Relaxed point defects in Cd5S12Li12Hg (C2)

Each is one defect in a periodic cell, named by the atoms that it adds and removes. Nearby atoms may have rearranged, and its site needn't be the most stable one. Unless it was free, the lattice is the bulk crystal's, which may come from another functional.

One Cd vacancy (Cd39Hg8Li96S96, charge -1, atomic moments summing to 0.7 μB), relaxed in r2SCAN+rVV10:
239
Lattice="0 -11.5415 0 11.4465 -5.7708 0.1035 -0.2532 0 35.2342" pbc="T T T"
Cd 8.586 -14.429 0.109
Cd 5.705 -11.546 0.083
Cd 2.862 -8.651 0.058
Cd 8.589 -8.663 0.112
Cd 0 -5.773 0.051
Cd 5.745 -5.77 0.086
Cd 11.444 -5.774 0.143
Cd 2.861 -2.888 0.057
S 1.434 -10.097 1.522
S 4.28 -7.2 1.549
S 1.394 -4.3 1.542
S 4.26 -12.977 1.574
S 10.023 -13.014 1.622
S 7.141 -10.114 1.574
S 9.985 -7.218 1.601
S 7.161 -4.338 1.603
Cd 2.832 -5.756 3.048
Cd 2.75 -11.592 3.12
Cd 8.561 -11.556 3.102
Cd 5.697 -8.658 3.064
Cd 5.694 -2.888 3.085
Cd 0.001 -2.806 3.09
Cd 11.385 -14.514 3.198
Cd 8.646 -5.724 3.177
S 4.273 -10.119 4.521
S 1.404 -7.214 4.502
S 7.091 -7.196 4.548
S 7.17 -13.042 4.601
S 9.959 -10.097 4.58
S 4.192 -4.272 4.577
S 10.155 -16.045 4.736
S 1.2 -1.268 4.651
Cd 2.787 -8.704 6.044
Cd 2.678 -2.772 6.017
Cd 8.657 -14.54 6.073
Cd 5.68 -11.56 6.061
Cd 11.389 -11.543 6.101
Cd 8.55 -8.61 6.097
Cd 5.655 -5.75 6.061
S 4.215 -12.99 7.624
S 4.245 -7.194 7.627
S 1.353 -4.33 7.602
S 9.956 -12.984 7.682
S 7.065 -10.121 7.651
S 1.452 -10.014 7.657
S 9.853 -7.299 7.735
S 7.093 -4.326 7.654
Li 11.372 -5.774 8.672
Li -0.032 -8.655 8.849
Li 2.781 -11.501 8.878
Li 8.499 -11.542 8.919
Li 5.643 -8.658 8.899
Li 11.319 -8.66 8.949
Li 2.789 -5.77 8.866
Li 8.507 -5.813 8.936
Li 5.643 -2.886 8.895
Li 2.784 -8.655 9.044
Li 2.77 -2.883 9.017
Li 8.515 -14.432 9.071
Li 5.635 -11.535 9.058
Li 11.365 -11.543 9.121
Li 8.498 -8.659 9.097
Li 5.649 -5.782 9.06
S 1.342 -1.448 10.326
S 9.924 -15.863 10.407
S 7.06 -12.99 10.417
S 4.228 -10.094 10.426
S 1.351 -7.181 10.396
S 4.206 -4.322 10.391
S 9.914 -10.131 10.473
S 7.036 -7.219 10.454
Li 2.755 -11.549 11.724
Li 11.349 -5.767 11.733
Li 8.494 -14.434 11.82
Li 11.343 -14.434 11.804
Li 8.484 -11.559 11.81
Li 5.628 -11.533 11.818
Li 5.623 -8.659 11.796
Li 8.482 -8.658 11.839
Li 11.351 -8.654 11.802
Li 2.765 -8.644 11.786
Li 2.764 -5.759 11.758
Li 5.619 -5.77 11.819
Li 8.493 -5.768 11.779
Li 2.755 -2.869 11.767
Li 5.624 -2.888 11.771
Li 11.347 -11.537 11.878
S 4.19 -12.985 13.207
S 1.326 -10.099 13.161
S 4.187 -7.206 13.229
S 9.915 -7.212 13.24
S 1.33 -4.318 13.191
S 7.051 -4.326 13.235
S 9.911 -12.992 13.269
S 7.054 -10.104 13.253
Li -0.043 -8.613 14.543
Li -0.047 -2.826 14.54
Li -0.045 -0.049 14.512
Li 8.542 -14.481 14.639
Li 5.68 -14.375 14.601
Li 5.678 -11.594 14.621
Li 2.813 -11.485 14.561
Li 8.544 -11.492 14.641
Li 2.812 -8.707 14.583
Li 8.546 -8.702 14.635
Li 5.68 -8.604 14.618
Li -0.045 -5.819 14.565
Li 5.681 -5.815 14.622
Li 2.815 -5.715 14.59
Li 8.546 -5.725 14.615
Li 2.816 -2.927 14.588
S 10.015 -15.88 15.946
S 7.152 -12.989 15.93
S 4.282 -10.101 15.896
S 1.423 -7.217 15.873
S 7.157 -7.209 15.93
S 4.289 -4.32 15.905
S 1.42 -1.429 15.861
S 10.017 -10.091 15.954
Hg 2.714 -10.108 17.627
Hg 2.717 -4.326 17.632
Hg 5.583 -12.992 17.658
Hg 11.301 -12.993 17.705
Hg 8.446 -10.098 17.681
Hg 5.584 -7.215 17.657
Hg 11.299 -7.205 17.695
Hg 8.444 -4.337 17.674
S 4.047 -12.986 19.425
S 1.184 -10.099 19.4
S 6.909 -10.099 19.448
S 4.049 -7.214 19.424
S 1.185 -4.329 19.401
S 6.91 -4.329 19.446
S 9.769 -12.985 19.477
S 9.771 -7.214 19.473
Li 8.378 -14.474 20.727
Li 5.517 -14.383 20.711
Li 5.516 -11.588 20.702
Li 2.654 -11.496 20.686
Li 8.377 -11.496 20.737
Li 2.655 -8.702 20.676
Li 8.378 -8.702 20.727
Li 5.517 -8.611 20.712
Li 5.517 -5.816 20.702
Li 2.655 -5.726 20.687
Li 8.378 -5.726 20.735
Li 2.654 -2.932 20.679
Li 11.239 -14.381 20.764
Li 11.239 -11.588 20.754
Li 11.24 -8.609 20.761
Li 11.239 -5.817 20.753
S 7.002 -12.986 22.138
S 4.141 -10.1 22.113
S 1.28 -7.215 22.088
S 7.003 -7.214 22.138
S 4.141 -4.329 22.114
S 1.279 -1.444 22.088
S 9.864 -15.871 22.165
S 9.864 -10.099 22.164
Li 5.568 -14.431 23.548
Li 8.429 -14.424 23.535
Li -0.156 -11.539 23.458
Li 2.706 -11.546 23.522
Li 5.568 -11.539 23.509
Li -0.156 -8.66 23.496
Li 2.706 -8.654 23.484
Li 5.568 -8.66 23.548
Li 8.43 -8.653 23.535
Li -0.156 -5.768 23.457
Li 2.706 -5.775 23.522
Li 5.568 -5.768 23.51
Li -0.156 -2.889 23.495
Li 2.706 -2.883 23.484
Li 8.429 -11.545 23.573
Li 8.429 -5.774 23.573
S 4.128 -12.985 24.92
S 1.265 -10.1 24.894
S 6.989 -10.1 24.945
S 4.128 -7.215 24.92
S 1.265 -4.329 24.893
S 6.989 -4.329 24.946
S 9.85 -12.985 24.971
S 9.85 -7.214 24.971
Li -0.175 -11.544 26.215
Li 2.687 -8.659 26.241
Li -0.174 -5.773 26.215
Li 2.687 -2.887 26.241
Li 8.41 -14.429 26.293
Li 5.549 -11.544 26.267
Li 8.41 -8.658 26.293
Li 5.549 -5.773 26.267
Li 5.548 -14.428 26.428
Li 2.686 -11.543 26.402
Li -0.176 -8.658 26.376
Li 5.548 -8.658 26.428
Li 2.686 -5.772 26.402
Li -0.175 -2.886 26.375
Li 8.41 -11.543 26.454
Li 8.41 -5.772 26.455
S 1.244 -7.215 27.639
S 1.245 -1.445 27.641
S 9.83 -15.871 27.719
S 6.969 -12.986 27.692
S 4.106 -10.1 27.666
S 9.831 -10.1 27.717
S 6.968 -7.215 27.692
S 4.106 -4.329 27.666
Cd -0.196 -11.54 29.227
Cd -0.196 -5.77 29.229
Cd 8.386 -14.428 29.305
Cd 5.523 -11.543 29.277
Cd 2.661 -8.656 29.252
Cd 8.39 -8.654 29.304
Cd 5.528 -5.767 29.277
Cd 2.665 -2.884 29.253
S 1.214 -10.097 30.733
S 1.227 -4.324 30.734
S 4.078 -12.986 30.76
S 9.8 -12.989 30.812
S 6.947 -10.104 30.781
S 4.078 -7.209 30.754
S 9.811 -7.213 30.812
S 6.948 -4.327 30.787
Cd 5.5 -14.428 32.294
Cd 2.631 -11.543 32.272
Cd 8.358 -11.547 32.33
Cd -0.227 -8.654 32.252
Cd 5.498 -8.656 32.295
Cd 2.64 -5.766 32.28
Cd 8.367 -5.766 32.323
Cd -0.222 -2.89 32.254
S 1.195 -1.446 33.748
S 9.774 -15.867 33.824
S 6.909 -12.993 33.808
S 4.047 -10.099 33.774
S 9.784 -10.109 33.835
S 1.186 -7.204 33.755
S 6.925 -7.213 33.799
S 4.065 -4.323 33.783

One interstitial S atom (Cd40Hg8Li96S97, charge -2), loosely relaxed in r2SCAN+rVV10:
241
Lattice="0 -11.5415 0 11.4465 -5.7708 0.1035 -0.2532 0 35.2342" pbc="T T T"
Cd 2.863 -8.691 0.026
Cd 0.005 -5.806 0.001
Cd 2.864 -2.922 0.027
Cd 0 -0.036 -0.001
Cd 8.589 -14.461 0.075
Cd 5.727 -11.576 0.052
Cd 8.587 -8.694 0.079
Cd 5.724 -5.807 0.05
S 4.262 -13.001 1.523
S 1.405 -10.117 1.495
S 4.264 -7.235 1.526
S 1.401 -4.346 1.501
S 7.125 -4.347 1.545
S 9.986 -12.998 1.572
S 7.125 -10.116 1.554
S 9.985 -7.235 1.579
Cd 2.799 -11.577 3.017
Cd 5.662 -8.691 3.044
Cd 2.803 -5.806 3.018
Cd 5.664 -2.922 3.043
Cd 11.382 -14.464 3.097
Cd 8.523 -11.577 3.071
Cd 11.383 -8.696 3.098
Cd 8.52 -5.807 3.07
S 7.068 -13.008 4.539
S 4.202 -10.118 4.505
S 1.344 -7.231 4.483
S 7.059 -7.234 4.536
S 4.208 -4.356 4.51
S 1.337 -1.464 4.484
S 9.917 -15.89 4.565
S 9.921 -10.118 4.563
Cd 5.602 -11.581 6.036
Cd 2.747 -8.691 6.012
Cd 2.748 -2.926 6.006
Cd 8.459 -14.474 6.081
Cd 11.317 -11.588 6.09
Cd 8.459 -8.696 6.068
Cd 5.613 -5.804 6.055
Cd 11.318 -5.812 6.089
S 1.254 -10.097 7.527
S 1.259 -4.331 7.526
S 4.132 -12.997 7.562
S 9.835 -12.986 7.62
S 6.973 -10.1 7.588
S 4.126 -7.215 7.565
S 9.826 -7.202 7.616
S 6.984 -4.33 7.612
Li 2.67 -11.546 8.811
Li 2.67 -5.775 8.82
Li 11.247 -14.434 8.914
Li 8.379 -11.547 8.892
Li 5.531 -8.656 8.873
Li 11.244 -8.659 8.887
Li 8.389 -5.769 8.932
Li 5.534 -2.891 8.895
Li 5.528 -11.547 9.031
Li 2.661 -8.658 8.992
Li 2.667 -2.888 8.982
Li 8.386 -14.423 9.092
Li 11.245 -11.533 9.07
Li 8.367 -8.646 9.055
Li 5.528 -5.771 9.063
Li 11.238 -5.754 9.076
S 1.206 -7.222 10.238
S 1.209 -1.433 10.22
S 6.932 -12.99 10.334
S 4.073 -10.097 10.268
S 9.771 -10.1 10.305
S 6.935 -7.202 10.331
S 4.08 -4.327 10.29
S 9.798 -15.862 10.358
Li 2.616 -5.767 11.63
Li 2.609 -11.527 11.67
Li 5.476 -11.53 11.743
Li 2.618 -8.656 11.727
Li 5.474 -8.642 11.729
Li 11.161 -8.63 11.719
Li 2.612 -2.881 11.657
Li 11.195 -14.412 11.785
Li 11.15 -11.556 11.777
Li 8.329 -11.542 11.768
Li 8.344 -8.628 11.785
Li 11.205 -5.764 11.808
Li 8.335 -5.75 11.849
Li 5.487 -2.892 11.814
Li 8.328 -14.43 11.875
Li 5.491 -5.763 11.865
S 1.074 -4.318 12.901
S 3.997 -12.951 13.044
S 1.17 -10.085 13.038
S 6.905 -10.065 13.07
S 4.012 -7.228 13.077
S 9.781 -7.184 13.125
S 9.756 -12.972 13.167
S 6.905 -4.331 13.171
Li 2.421 -5.824 14.263
Li 2.415 -2.81 14.271
Li 2.626 -11.481 14.497
Li 5.489 -11.541 14.469
Li 2.639 -8.692 14.525
Li 11.219 -14.39 14.592
Li 11.162 -11.506 14.625
Li 8.444 -11.34 14.585
Li 5.523 -8.596 14.573
Li 8.425 -8.625 14.55
Li 11.164 -8.625 14.565
Li 11.196 -5.77 14.595
Li 8.346 -14.459 14.789
Li 5.472 -2.905 14.785
Li 5.498 -5.692 14.879
Li 8.264 -5.696 14.938
S 3.568 -4.317 15.432
S 7.011 -12.717 15.721
S 4.091 -10.105 15.724
S 1.212 -7.208 15.719
S 1.214 -1.406 15.708
S 9.997 -15.846 15.998
S 9.876 -10.018 15.951
S 6.979 -7.464 15.974
S 6.37 -4.148 16.709
Hg 7.857 -9.415 17.347
Hg 2.443 -4.293 17.455
Hg 11.214 -12.963 17.648
Hg 2.759 -10.066 17.64
Hg 11.218 -7.256 17.636
Hg 5.694 -13.02 17.656
Hg 5.38 -5.968 17.896
Hg 8.663 -15.858 17.976
S 4.267 -13.035 19.521
S 7.116 -10.159 19.512
S 1.394 -10.112 19.514
S 4.27 -7.291 19.509
S 1.388 -4.368 19.541
S 9.967 -13.043 19.615
S 9.958 -7.259 19.605
S 7.298 -4.404 19.968
Li 0.011 -11.613 20.698
Li 5.698 -11.575 20.721
Li 2.87 -11.534 20.725
Li 8.567 -11.521 20.71
Li 5.742 -8.692 20.696
Li 0.009 -8.648 20.74
Li -0.03 -5.838 20.709
Li 2.882 -5.805 20.723
Li 2.878 -2.968 20.719
Li -0.023 -2.891 20.712
Li 5.75 -14.418 20.788
Li 8.544 -8.768 20.751
Li 2.837 -8.687 20.754
Li 5.731 -5.904 20.865
Li 8.659 -14.457 20.966
Li 8.677 -5.84 20.995
S 4.296 -10.111 22.209
S 1.442 -7.228 22.204
S 4.308 -4.358 22.233
S 1.461 -1.472 22.175
S 10.115 -15.897 22.348
S 7.183 -12.965 22.267
S 10.036 -10.126 22.264
S 7.189 -7.29 22.299
Li 0.045 -11.574 23.532
Li 2.868 -8.672 23.539
Li -0.002 -5.786 23.509
Li 0.004 -2.906 23.537
Li 2.869 -2.908 23.526
Li 5.732 -14.438 23.588
Li 8.595 -14.441 23.623
Li 2.869 -11.556 23.563
Li 5.727 -11.545 23.55
Li 8.587 -11.549 23.617
Li 0.028 -8.668 23.584
Li 5.722 -8.688 23.595
Li 8.599 -8.698 23.596
Li 2.861 -5.783 23.57
Li 5.738 -5.794 23.576
Li 8.597 -5.793 23.674
S 4.268 -12.997 25.006
S 1.426 -10.116 25.005
S 7.129 -10.117 25.05
S 4.268 -7.227 25.014
S 1.404 -4.341 24.985
S 7.134 -4.34 25.047
S 9.995 -12.995 25.076
S 10.005 -7.236 25.076
Li 8.541 -14.432 26.34
Li 5.677 -11.552 26.298
Li -0.042 -11.546 26.257
Li 2.824 -8.66 26.282
Li 8.537 -8.664 26.329
Li -0.046 -5.774 26.252
Li 5.675 -5.778 26.304
Li 2.814 -2.89 26.268
Li 2.82 -11.554 26.444
Li -0.044 -8.668 26.426
Li 2.811 -5.781 26.436
Li -0.047 -2.9 26.418
Li 5.672 -14.437 26.462
Li 8.533 -11.555 26.495
Li 5.677 -8.669 26.465
Li 8.54 -5.785 26.506
S 4.226 -10.106 27.737
S 1.363 -7.218 27.711
S 4.22 -4.335 27.73
S 1.363 -1.452 27.709
S 9.947 -15.877 27.792
S 7.081 -12.995 27.762
S 9.943 -10.107 27.788
S 7.081 -7.221 27.761
Cd -0.116 -11.585 29.243
Cd -0.121 -5.813 29.242
Cd 8.462 -14.469 29.323
Cd 5.606 -11.584 29.293
Cd 2.742 -8.699 29.267
Cd 8.465 -8.696 29.318
Cd 5.602 -5.809 29.291
Cd 2.744 -2.928 29.265
S 4.139 -13.006 30.789
S 9.861 -13.006 30.846
S 1.273 -10.114 30.767
S 7.003 -10.118 30.815
S 4.136 -7.23 30.787
S 9.859 -7.229 30.841
S 1.279 -4.345 30.762
S 6.999 -4.347 30.819
Cd -0.185 -8.691 32.238
Cd -0.185 -2.919 32.239
Cd 2.677 -11.575 32.263
Cd 8.402 -11.576 32.318
Cd 5.537 -8.69 32.291
Cd 2.676 -5.804 32.265
Cd 8.4 -5.803 32.314
Cd 5.539 -2.92 32.291
S 9.798 -15.883 33.823
S 6.938 -13.003 33.803
S 4.07 -10.118 33.782
S 9.8 -10.118 33.833
S 1.209 -7.234 33.751
S 6.94 -7.228 33.805
S 4.077 -4.341 33.777
S 1.217 -1.458 33.753

One interstitial S atom (Cd40Hg8Li96S97, charge -1, atomic moments summing to 0.7 μB), loosely relaxed in r2SCAN+rVV10:
241
Lattice="0 -11.5415 0 11.4465 -5.7708 0.1035 -0.2532 0 35.2342" pbc="T T T"
Cd 5.732 -11.563 0.049
Cd 2.87 -8.68 0.024
Cd 0.009 -5.793 0
Cd 2.871 -2.906 0.024
Cd 0.008 -0.024 -0.001
Cd 8.595 -14.449 0.076
Cd 8.594 -8.679 0.076
S 4.274 -12.991 1.536
S 1.408 -10.105 1.511
S 4.272 -7.22 1.533
S 1.413 -4.335 1.511
S 9.995 -12.991 1.59
S 7.133 -10.107 1.562
S 9.995 -7.22 1.589
S 7.135 -4.336 1.561
Cd 2.819 -11.555 3.026
Cd 2.822 -5.785 3.029
Cd 11.402 -14.442 3.106
Cd 8.541 -11.558 3.082
Cd 5.681 -8.669 3.055
Cd 11.404 -8.672 3.106
Cd 8.541 -5.785 3.081
Cd 5.683 -2.9 3.053
S 4.221 -10.1 4.534
S 1.361 -7.216 4.505
S 4.229 -4.332 4.533
S 1.361 -1.443 4.507
S 9.942 -15.867 4.584
S 7.084 -12.989 4.562
S 9.945 -10.1 4.587
S 7.082 -7.211 4.562
Cd 5.63 -11.554 6.047
Cd 2.771 -8.663 6.021
Cd 2.775 -2.895 6.015
Cd 8.486 -14.444 6.081
Cd 11.351 -11.559 6.096
Cd 8.489 -8.667 6.074
Cd 5.636 -5.777 6.058
Cd 11.35 -5.782 6.095
S 4.166 -12.976 7.596
S 9.878 -12.97 7.648
S 1.294 -10.082 7.564
S 7.013 -10.081 7.621
S 4.162 -7.196 7.599
S 9.873 -7.19 7.647
S 1.3 -4.313 7.562
S 7.019 -4.311 7.636
Li 2.712 -11.527 8.835
Li 2.714 -5.753 8.838
Li 11.291 -14.413 8.924
Li 8.426 -11.529 8.896
Li 5.571 -8.638 8.88
Li 11.292 -8.64 8.907
Li 8.431 -5.753 8.923
Li 5.575 -2.871 8.902
Li 5.571 -11.529 9.043
Li 2.706 -8.639 9.006
Li 2.712 -2.87 9.001
Li 8.43 -14.408 9.087
Li 11.29 -11.518 9.078
Li 8.417 -8.628 9.061
Li 5.57 -5.751 9.069
Li 11.286 -5.745 9.089
S 4.119 -10.082 10.314
S 1.254 -7.199 10.286
S 4.13 -4.307 10.341
S 1.257 -1.421 10.283
S 9.84 -15.852 10.393
S 6.979 -12.977 10.369
S 9.827 -10.08 10.353
S 6.982 -7.185 10.37
Li 2.67 -11.517 11.705
Li 2.669 -8.641 11.743
Li 5.526 -8.637 11.734
Li 2.674 -5.754 11.66
Li 2.676 -2.862 11.698
Li 11.253 -14.406 11.79
Li 5.528 -11.519 11.772
Li 8.388 -11.531 11.753
Li 11.221 -11.53 11.795
Li 8.388 -8.624 11.79
Li 11.224 -8.626 11.753
Li 11.255 -5.752 11.824
Li 8.382 -5.738 11.818
Li 5.537 -2.869 11.826
Li 8.381 -14.418 11.857
Li 5.536 -5.746 11.871
S 1.147 -4.304 13.008
S 4.08 -12.933 13.118
S 1.223 -10.078 13.087
S 6.964 -10.077 13.115
S 4.077 -7.224 13.116
S 9.815 -12.973 13.181
S 9.815 -7.183 13.178
S 6.953 -4.306 13.231
Li 2.523 -5.852 14.317
Li 2.512 -2.749 14.325
Li 2.711 -11.446 14.535
Li 8.469 -11.43 14.544
Li 2.709 -8.7 14.543
Li 11.266 -14.396 14.607
Li 11.261 -11.582 14.615
Li 5.581 -11.547 14.566
Li 8.471 -8.727 14.55
Li 5.584 -8.593 14.554
Li 11.259 -8.569 14.605
Li 11.262 -5.755 14.614
Li 8.409 -14.424 14.718
Li 8.415 -5.731 14.7
Li 5.592 -2.886 14.813
Li 5.613 -5.698 14.856
S 3.661 -4.297 15.478
S 4.178 -10.072 15.799
S 1.283 -7.244 15.772
S 1.279 -1.361 15.774
S 7.102 -12.774 15.854
S 9.952 -10.076 15.876
S 7.113 -7.38 15.856
S 9.932 -15.848 15.953
S 5.829 -4.318 17.023
Hg 2.495 -4.317 17.489
Hg 2.78 -10.095 17.65
Hg 8.383 -10.095 17.615
Hg 5.634 -13.112 17.673
Hg 11.266 -13.04 17.686
Hg 11.26 -7.158 17.689
Hg 5.637 -7.082 17.675
Hg 8.392 -4.333 17.771
S 4.161 -12.994 19.5
S 1.303 -10.116 19.458
S 7.014 -10.115 19.504
S 4.162 -7.234 19.498
S 1.308 -4.343 19.488
S 9.887 -12.995 19.555
S 9.887 -7.238 19.559
S 7.215 -4.352 19.836
Li 5.626 -11.602 20.734
Li 2.776 -11.517 20.731
Li 2.776 -8.713 20.722
Li -0.07 -8.626 20.714
Li 5.627 -8.628 20.741
Li -0.095 -5.826 20.693
Li 2.794 -5.745 20.721
Li -0.093 -2.864 20.704
Li 2.794 -2.943 20.715
Li -0.071 -0.064 20.708
Li 5.647 -14.409 20.761
Li 8.478 -11.504 20.769
Li 8.477 -8.728 20.764
Li 5.644 -5.826 20.759
Li 8.592 -14.444 20.905
Li 8.592 -5.792 20.919
S 1.388 -7.226 22.147
S 1.388 -1.464 22.149
S 7.118 -12.976 22.225
S 4.245 -10.116 22.173
S 9.969 -10.117 22.223
S 7.117 -7.26 22.229
S 4.239 -4.346 22.189
S 10.037 -15.887 22.289
Li -0.03 -11.566 23.519
Li 5.669 -11.551 23.548
Li 2.811 -8.671 23.52
Li -0.058 -5.787 23.493
Li 5.67 -5.79 23.543
Li -0.058 -2.906 23.532
Li 2.805 -2.904 23.52
Li 5.669 -14.443 23.581
Li 8.535 -14.443 23.602
Li 2.811 -11.561 23.559
Li 8.529 -11.555 23.618
Li -0.032 -8.668 23.557
Li 5.669 -8.682 23.589
Li 8.531 -8.682 23.58
Li 2.805 -5.786 23.558
Li 8.535 -5.793 23.644
S 1.351 -4.346 24.949
S 4.217 -13.002 24.975
S 9.945 -12.999 25.035
S 1.371 -10.117 24.963
S 7.08 -10.118 25.012
S 4.217 -7.231 24.975
S 9.946 -7.236 25.037
S 7.081 -4.346 25.005
Li -0.088 -11.556 26.245
Li -0.091 -5.785 26.241
Li 8.495 -14.443 26.324
Li 5.632 -11.56 26.291
Li 2.777 -8.671 26.269
Li 8.493 -8.673 26.321
Li 5.631 -5.788 26.288
Li 2.769 -2.901 26.261
Li 2.772 -11.561 26.434
Li -0.09 -8.675 26.411
Li 2.766 -5.789 26.425
Li -0.094 -2.906 26.407
Li 5.628 -14.445 26.453
Li 8.49 -11.561 26.486
Li 5.631 -8.675 26.456
Li 8.492 -5.79 26.49
S 7.042 -13.003 27.736
S 4.185 -10.115 27.712
S 1.322 -7.228 27.685
S 7.042 -7.229 27.736
S 4.18 -4.345 27.705
S 1.321 -1.46 27.684
S 9.906 -15.886 27.764
S 9.904 -10.116 27.764
Cd -0.143 -5.805 29.234
Cd -0.141 -0.036 29.235
Cd 8.441 -14.46 29.314
Cd 5.583 -11.575 29.287
Cd 2.72 -8.69 29.26
Cd 8.44 -8.689 29.313
Cd 5.578 -5.804 29.284
Cd 2.72 -2.921 29.259
S 1.262 -10.119 30.747
S 1.259 -4.348 30.747
S 4.123 -13.003 30.772
S 9.846 -13.002 30.825
S 6.983 -10.118 30.802
S 4.123 -7.232 30.774
S 9.846 -7.233 30.826
S 6.981 -4.349 30.799
Cd -0.192 -8.684 32.229
Cd -0.192 -2.912 32.229
Cd 2.67 -11.57 32.255
Cd 8.394 -11.567 32.308
Cd 5.53 -8.682 32.28
Cd 2.669 -5.797 32.254
Cd 8.392 -5.798 32.307
Cd 5.53 -2.911 32.281
S 1.211 -7.226 33.744
S 1.209 -1.455 33.744
S 9.796 -15.884 33.823
S 6.933 -12.996 33.796
S 4.073 -10.111 33.768
S 9.796 -10.111 33.822
S 6.933 -7.228 33.795
S 4.071 -4.341 33.769
Cd 5.48 -5.793 35.281
